Relaxed point defects in TaNbC (P3m1)

Each is one defect in a periodic cell, named by the atoms that it adds and removes. Nearby atoms may have rearranged, and its site needn't be the most stable one. Unless it was free, the lattice is the bulk crystal's, which may come from another functional.

Cu in place of one Ta atom (C18CuNb18Ta17), relaxed in PBEsol:
54
Lattice="-9.307 0 0 4.6535 -8.0601 0 0 0 9.8745" pbc="T T T"
Cu -4.648 -8.057 0.02
Ta -1.585 -8.051 0.001
Ta 1.595 -8.051 0.001
Ta -3.112 -5.407 0.001
Ta 0.005 -5.37 0.013
Ta 3.12 -5.408 0.001
Ta -1.521 -2.654 0.001
Ta 1.53 -2.654 0.001
Nb -4.649 -6.28 2.44
Nb -6.21 -3.585 2.445
Nb -3.088 -3.585 2.445
Nb -7.763 -0.886 2.44
Nb -4.649 -0.882 2.445
Nb -1.535 -0.886 2.441
Nb -1.548 -6.267 2.462
Nb 1.556 -6.267 2.463
Nb 0.005 -3.579 2.463
C -3.095 -7.16 3.707
C 0.005 -7.162 3.711
C 3.104 -7.16 3.707
C -4.649 -4.479 3.692
C -1.547 -4.475 3.711
C 1.556 -4.475 3.711
C -6.203 -1.787 3.692
C -3.094 -1.786 3.691
C 0.005 -1.792 3.707
Ta -4.649 -8.057 4.934
Ta -6.195 -5.374 4.935
Ta -3.102 -5.374 4.935
Ta 0.005 -5.371 4.948
Ta -7.751 -2.678 4.935
Ta -4.649 -2.684 4.925
Ta -1.546 -2.678 4.935
Ta -6.205 0 4.935
Ta -3.092 0 4.935
Nb -4.649 -6.298 7.42
Nb -1.53 -6.257 7.38
Nb 1.539 -6.257 7.379
Nb -6.202 -3.581 7.403
Nb -3.096 -3.58 7.402
Nb 0.004 -3.599 7.379
Nb -7.779 -0.877 7.42
Nb -4.649 -0.891 7.402
Nb -1.519 -0.877 7.42
C -3.06 -7.14 8.618
C 3.07 -7.141 8.619
C -4.649 -4.486 8.649
C -6.21 -1.783 8.649
C -3.089 -1.783 8.65
C 0.005 -1.831 8.619
C 0.004 -7.17 8.658
C -1.554 -4.472 8.658
C 1.563 -4.471 8.657
Ta -4.649 -2.684 9.855

Cu in place of one Nb atom (C18CuNb17Ta18), relaxed in PBEsol:
54
Lattice="-9.307 0 0 4.6535 -8.0601 0 0 0 9.8745" pbc="T T T"
Ta -4.653 -8.053 0.012
Ta -6.199 -5.377 0.012
Ta -3.108 -5.377 0.012
Ta 0 -5.385 0.009
Ta -7.746 -2.681 0.009
Ta -1.561 -2.681 0.009
Cu -4.653 -6.269 2.377
Nb -4.653 -0.896 2.439
Nb -1.596 -6.276 2.455
Nb 1.596 -6.276 2.455
Nb -6.176 -3.618 2.455
Nb -3.131 -3.618 2.455
Nb 0 -3.582 2.475
Nb -7.772 -0.853 2.455
Nb -1.535 -0.853 2.455
C -3.069 -7.184 3.729
C 0 -7.158 3.688
C 3.069 -7.184 3.729
C -1.561 -4.483 3.699
C 1.561 -4.483 3.699
C -4.653 -4.439 3.729
C -6.21 -1.794 3.688
C -3.097 -1.794 3.688
C 0 -1.78 3.699
Ta -4.653 -8.031 4.909
Ta -6.179 -5.388 4.909
Ta -3.128 -5.388 4.909
Ta 0 -5.377 4.923
Ta -7.753 -2.685 4.923
Ta -4.653 -2.668 4.948
Ta -1.554 -2.685 4.923
Ta -6.188 -0.009 4.948
Ta -3.119 -0.009 4.948
Nb -4.653 -6.269 7.399
Nb -1.557 -6.266 7.394
Nb 1.557 -6.266 7.394
Nb -6.204 -3.589 7.394
Nb -3.103 -3.589 7.394
Nb 0 -3.582 7.403
Nb -7.761 -0.892 7.394
Nb -4.653 -0.896 7.38
Nb -1.546 -0.892 7.394
C -3.101 -7.165 8.644
C 0 -7.163 8.636
C 3.101 -7.165 8.644
C -4.653 -4.476 8.644
C -6.206 -1.792 8.636
C -3.101 -1.792 8.636
C -1.553 -4.479 8.657
C 1.553 -4.479 8.657
C 0 -1.789 8.657
Ta -4.653 -2.688 9.865
Ta -6.205 0 9.865
Ta -3.102 0 9.865

Cu in place of one C atom (C17CuNb18Ta18), relaxed in PBEsol:
54
Lattice="-9.307 0 0 4.6535 -8.0601 0 0 0 9.8745" pbc="T T T"
Ta 1.551 -8.048 0.018
Ta -4.664 -2.693 0.018
Ta -1.541 -2.693 0.018
Nb -4.787 -6.192 2.338
Nb -1.417 -6.192 2.338
Nb -7.756 -1.05 2.338
Nb 1.551 -6.26 2.459
Nb -6.212 -3.587 2.459
Nb -3.102 -3.596 2.462
Nb 0.008 -3.587 2.459
Nb -4.666 -0.889 2.462
Nb -1.539 -0.889 2.462
Cu -3.102 -7.165 3.677
C 0.003 -7.165 3.707
C 3.099 -7.165 3.707
C -4.655 -4.475 3.707
C -1.55 -4.475 3.707
C 1.551 -4.478 3.714
C -6.203 -1.794 3.707
C -3.102 -1.791 3.695
C -0.002 -1.794 3.707
Ta -6.194 -5.379 4.93
Ta -0.01 -5.379 4.93
Ta -7.756 -2.675 4.93
Ta -4.647 -2.683 4.931
Ta -1.558 -2.683 4.931
Ta -3.102 -0.007 4.931
Ta -3.102 -5.229 5.048
Ta -6.08 -0.072 5.048
Ta -0.125 -0.072 5.048
Nb -4.652 -6.27 7.399
Nb -1.553 -6.27 7.399
Nb 1.551 -6.282 7.372
Nb -6.193 -3.576 7.372
Nb -3.102 -3.566 7.413
Nb -0.011 -3.576 7.372
Nb -7.756 -0.894 7.399
Nb -4.639 -0.904 7.413
Nb -1.565 -0.904 7.413
C -3.102 -7.165 8.641
C 0.003 -7.166 8.641
C 3.099 -7.166 8.641
C -4.654 -4.475 8.641
C -1.551 -4.475 8.641
C 1.551 -4.478 8.6
C -6.202 -1.793 8.641
C -0.003 -1.793 8.641
C -3.102 -1.791 8.685
Ta 0.013 -5.366 9.848
Ta 3.089 -5.366 9.848
Ta 1.551 -2.702 9.848
Ta -4.651 -8.059 9.866
Ta -1.553 -8.059 9.866
Ta -3.102 -5.376 9.866
